Relaxed structures from a DFT study of atomic Cl adsorbed on Si-terminated IrSi(011) (axes b < a < c)

They can include metastable forms and reference structures, such as a clean host or a free molecule. Learned potentials proposed many of the starting structures, and made any amorphous part.

A slab (ClIr48Si48), relaxed in rev-vdW-DF2 with the first 48 atoms held:
97
Lattice="13.176 0 0 -5.5698 11.9409 0 0 0 22.5" pbc="T T F"
Si 6.923 2.416 6
Si -0.296 2.818 6
Si 2.237 5.401 6
Si 8.194 5.803 6
Si -2.449 8.386 6
Si 3.507 8.788 6
Si 6.04 11.371 6
Si -1.179 11.774 6
Ir 0.398 0.6 6.788
Ir 4.62 2.107 6.788
Ir 8.888 3.585 6.788
Ir -0.066 5.092 6.788
Ir 4.201 6.571 6.788
Ir 8.423 8.078 6.788
Ir -0.485 9.556 6.788
Ir 3.737 11.063 6.788
Ir 6.696 0.194 7.05
Ir 10.963 1.672 7.05
Ir 2.009 3.179 7.05
Ir 6.277 4.657 7.05
Ir -2.677 6.164 7.05
Ir 1.59 7.643 7.05
Ir 5.812 9.15 7.05
Ir -3.096 10.628 7.05
Si 2.703 0.961 7.837
Si 8.66 1.364 7.837
Si 11.193 3.947 7.837
Si 3.973 4.349 7.837
Si 6.506 6.932 7.837
Si -0.713 7.334 7.837
Si 1.82 9.917 7.837
Si 7.777 10.319 7.837
Si 12.434 0.724 8.916
Si 5.215 1.126 8.916
Si 7.747 3.709 8.916
Si 0.528 4.111 8.916
Si 3.061 6.694 8.916
Si 9.018 7.096 8.916
Si -1.625 9.68 8.916
Si 4.331 10.082 8.916
Ir 10.131 0.415 9.704
Ir 1.222 1.894 9.704
Ir 5.444 3.401 9.704
Ir 9.712 4.879 9.704
Ir 0.758 6.386 9.704
Ir 5.025 7.864 9.704
Ir -3.929 9.371 9.704
Ir 0.339 10.849 9.704
Ir 7.521 1.506 9.906
Ir -1.377 2.975 9.911
Ir 2.832 4.486 9.904
Ir 7.115 5.96 9.893
Ir -1.851 7.474 9.911
Ir 2.428 8.945 9.909
Ir 6.641 10.457 9.913
Ir -2.264 11.923 9.902
Si 3.518 2.27 10.735
Si 9.502 2.653 10.736
Si -1.178 5.258 10.743
Si 4.82 5.632 10.726
Si 7.314 8.239 10.747
Si 0.13 8.623 10.741
Si 2.632 11.228 10.737
Si -4.557 11.607 10.75
Si 0.112 2.148 11.885
Si 6.105 2.52 11.916
Si 8.604 5.139 11.877
Si 1.448 5.48 11.876
Si 3.918 8.113 11.887
Si -3.232 8.476 11.886
Si -0.778 11.102 11.881
Si 5.265 11.454 11.884
Ir 6.297 4.851 12.536
Ir 6.849 0.291 12.567
Ir 10.978 1.856 12.58
Ir 2.176 3.268 12.555
Ir -2.523 6.263 12.598
Ir 1.611 7.821 12.577
Ir 5.962 9.238 12.599
Ir -3.08 10.815 12.594
Ir 4.2 1.353 12.774
Ir 8.367 2.888 12.791
Ir -0.487 4.337 12.804
Ir 3.682 5.841 12.768
Ir 8.004 7.324 12.811
Ir -0.993 8.858 12.806
Ir 3.318 10.307 12.802
Ir 7.495 11.852 12.815
Si 9.097 0.653 13.402
Si 1.875 1.076 13.426
Si 10.347 4.045 13.412
Si -0.268 6.62 13.413
Si 5.659 7.005 13.414
Si 8.216 9.606 13.412
Si 0.986 10.02 13.406
Si 4.404 3.638 13.605
Cl 4.624 3.559 15.681

A slab (ClIr48Si48), relaxed in rev-vdW-DF2 with the first 48 atoms held:
97
Lattice="13.176 0 0 -5.5698 11.9409 0 0 0 22.5" pbc="T T F"
Si 6.923 2.416 6
Si -0.296 2.818 6
Si 2.237 5.401 6
Si 8.194 5.803 6
Si -2.449 8.386 6
Si 3.507 8.788 6
Si 6.04 11.371 6
Si -1.179 11.774 6
Ir 0.398 0.6 6.788
Ir 4.62 2.107 6.788
Ir 8.888 3.585 6.788
Ir -0.066 5.092 6.788
Ir 4.201 6.571 6.788
Ir 8.423 8.078 6.788
Ir -0.485 9.556 6.788
Ir 3.737 11.063 6.788
Ir 6.696 0.194 7.05
Ir 10.963 1.672 7.05
Ir 2.009 3.179 7.05
Ir 6.277 4.657 7.05
Ir -2.677 6.164 7.05
Ir 1.59 7.643 7.05
Ir 5.812 9.15 7.05
Ir -3.096 10.628 7.05
Si 2.703 0.961 7.837
Si 8.66 1.364 7.837
Si 11.193 3.947 7.837
Si 3.973 4.349 7.837
Si 6.506 6.932 7.837
Si -0.713 7.334 7.837
Si 1.82 9.917 7.837
Si 7.777 10.319 7.837
Si 12.434 0.724 8.916
Si 5.215 1.126 8.916
Si 7.747 3.709 8.916
Si 0.528 4.111 8.916
Si 3.061 6.694 8.916
Si 9.018 7.096 8.916
Si -1.625 9.68 8.916
Si 4.331 10.082 8.916
Ir 10.131 0.415 9.704
Ir 1.222 1.894 9.704
Ir 5.444 3.401 9.704
Ir 9.712 4.879 9.704
Ir 0.758 6.386 9.704
Ir 5.025 7.864 9.704
Ir -3.929 9.371 9.704
Ir 0.339 10.849 9.704
Ir -1.37 2.982 9.916
Ir 2.844 4.482 9.916
Ir 7.116 5.97 9.919
Ir -1.842 7.481 9.915
Ir 2.429 8.963 9.918
Ir 6.644 10.464 9.917
Ir -2.262 11.929 9.902
Ir 7.537 1.514 9.958
Si -4.555 11.617 10.749
Si 3.539 2.245 10.805
Si 9.535 2.658 10.757
Si -1.169 5.265 10.757
Si 4.819 5.642 10.759
Si 7.317 8.25 10.757
Si 0.14 8.619 10.752
Si 2.647 11.235 10.778
Si -0.764 11.15 11.838
Si 0.152 2.18 11.887
Si 6.164 2.58 11.865
Si 8.636 5.184 11.886
Si 1.489 5.508 11.879
Si 3.946 8.166 11.884
Si -3.208 8.508 11.884
Si 5.29 11.508 11.887
Ir 6.855 0.363 12.604
Ir 11.028 1.897 12.621
Ir 2.208 3.304 12.609
Ir 6.333 4.89 12.621
Ir -2.485 6.309 12.618
Ir 1.643 7.841 12.596
Ir 5.988 9.301 12.619
Ir -3.045 10.85 12.58
Ir 8.413 2.928 12.806
Ir -0.451 4.366 12.82
Ir 3.719 5.917 12.833
Ir 8.03 7.369 12.828
Ir -0.963 8.904 12.82
Ir 7.53 11.877 12.83
Ir 3.335 10.356 12.86
Ir 4.246 1.417 12.993
Si 9.167 0.694 13.441
Si 1.899 1.099 13.44
Si 10.385 4.091 13.418
Si -0.233 6.651 13.421
Si 5.696 7.086 13.422
Si 8.252 9.647 13.437
Si 1.032 10.01 13.382
Si 4.446 3.722 13.454
Cl 5.651 0.481 14.872
